Relaxed crystal structures

TlTb4Se3 (I4/mmm), relaxed in r2SCAN+rVV10:
{"group": "I4/mmm", "cell": {"a": 5.867, "c": 11.737}, "sites": [["Tl", "2a", 0, 0, 0], ["Tb", "4c", 0, 0.5, 0], ["Tb", "4e", 0, 0, 0.2533], ["Se", "2b", 0, 0, 0.5], ["Se", "4d", 0, 0.5, 0.25]]}

Tb3SnTe2 (C2/c), relaxed in r2SCAN+rVV10:
{"group": "C2/c", "cell": {"a": 7.574, "b": 13.09, "c": 7.563, "beta": 109.58}, "sites": [["Tb", "4c", 0.25, 0.25, 0], ["Tb", "8f", 0.2361, 0.0789, 0.4977], ["Sn", "4e", 0, 0.913, 0.25], ["Te", "4e", 0, 0.2539, 0.25], ["Te", "4e", 0, 0.5824, 0.25]]}

Tb2PdGe2 (C2/m), relaxed in r2SCAN+rVV10:
{"group": "C2/m", "cell": {"a": 10.553, "b": 4.305, "c": 10.263, "beta": 117.64}, "sites": [["Tb", "4i", 0.0085, 0, 0.328], ["Tb", "4i", 0.1859, 0, 0.1067], ["Pd", "4i", 0.2751, 0, 0.6476], ["Ge", "4i", 0.3625, 0, 0.4334], ["Ge", "4i", 0.4778, 0, 0.1158]]}

Tb3MgIn2 (P-3m1), relaxed in r2SCAN+rVV10:
{"group": "P-3m1", "cell": {"a": 5.287, "c": 12.977}, "sites": [["Tb", "2c", 0, 0, 0.2479], ["Tb", "2d", "1/3", "2/3", 0.0795], ["Tb", "2d", "1/3", "2/3", 0.5808], ["Mg", "2d", "1/3", "2/3", 0.3311], ["In", "1a", 0, 0, 0], ["In", "1b", 0, 0, 0.5], ["In", "2d", "1/3", "2/3", 0.8239]]}

TbRhCd2 (Cmcm), relaxed in r2SCAN+rVV10:
{"group": "Cmcm", "cell": {"a": 3.942, "b": 9.648, "c": 8.72}, "sites": [["Tb", "4c", 0, 0.0672, 0.25], ["Rh", "4c", 0, 0.7753, 0.25], ["Cd", "8f", 0, 0.3565, 0.0438]]}

Tb2In3Pb3 (Pmmm), relaxed in r2SCAN+rVV10:
{"group": "Pmmm", "cell": {"a": 4.734, "b": 4.826, "c": 9.135}, "sites": [["Tb", "2q", 0, 0, 0.2484], ["In", "1e", 0, 0.5, 0], ["In", "2t", 0.5, 0.5, 0.244], ["Pb", "1b", 0.5, 0, 0], ["Pb", "1d", 0.5, 0, 0.5], ["Pb", "1g", 0, 0.5, 0.5]]}

Tb2In3Pb3 (P4mm), relaxed in r2SCAN+rVV10:
{"group": "P4mm", "cell": {"a": 4.681, "c": 9.525}, "sites": [["Tb", "1a", 0, 0, 0], ["In", "1b", 0.5, 0.5, 0.0086], ["In", "2c", 0.5, 0, 0.2398], ["Tb", "1a", 0, 0, 0.4918], ["Pb", "1b", 0.5, 0.5, 0.4835], ["Pb", "2c", 0.5, 0, 0.7515]]}

Tb2In3Pb3 (Pmmm), relaxed in r2SCAN+rVV10:
{"group": "Pmmm", "cell": {"a": 4.539, "b": 4.834, "c": 9.507}, "sites": [["Tb", "1a", 0, 0, 0], ["Tb", "1c", 0, 0, 0.5], ["In", "1f", 0.5, 0.5, 0], ["Pb", "1h", 0.5, 0.5, 0.5], ["In", "2r", 0, 0.5, 0.243], ["Pb", "2s", 0.5, 0, 0.2459]]}
